Relaxed point defects in Hf6MnOs5 (Immm)

Each is one defect in a periodic cell, named by the atoms that it adds and removes. Nearby atoms may have rearranged, and its site needn't be the most stable one. Unless it was free, the lattice is the bulk crystal's, which may come from another functional.

One interstitial O atom (Hf12Mn2OOs10, net moment 2.2 μB), relaxed in r2SCAN with the lattice free:
25
Lattice="4.6073 -6.4818 -0.0202 -6.8831 9.7211 -6.8818 9.2164 0.0014 -0.0372" pbc="T T T"
Hf -2.24 4.827 -6.876
Hf 2.279 4.883 -6.905
Os 0.024 6.488 -6.879
Os 4.629 6.471 -6.906
Hf -2.32 8.071 -6.886
Hf 2.358 8.13 -6.895
Mn 4.402 3.231 -6.674
Os 6.964 0.008 -4.617
Hf 4.66 1.575 -4.562
Hf 0.05 1.653 -4.634
Os -2.268 3.227 -4.561
Os 2.376 3.246 -4.619
Hf 0.042 4.837 -4.609
Hf 4.667 4.88 -4.594
Os -2.234 6.466 -4.612
Os 0.225 0.009 -2.476
Os 9.27 -3.231 -2.32
Hf 2.361 -1.622 -2.281
Hf 6.94 -1.618 -2.295
Os 4.643 -0.01 -2.279
Hf 2.358 1.623 -2.285
Hf 6.947 1.608 -2.286
Os 0.059 3.226 -2.296
O 7.996 -0.006 -1.07
Mn 2.311 0.003 -0.015
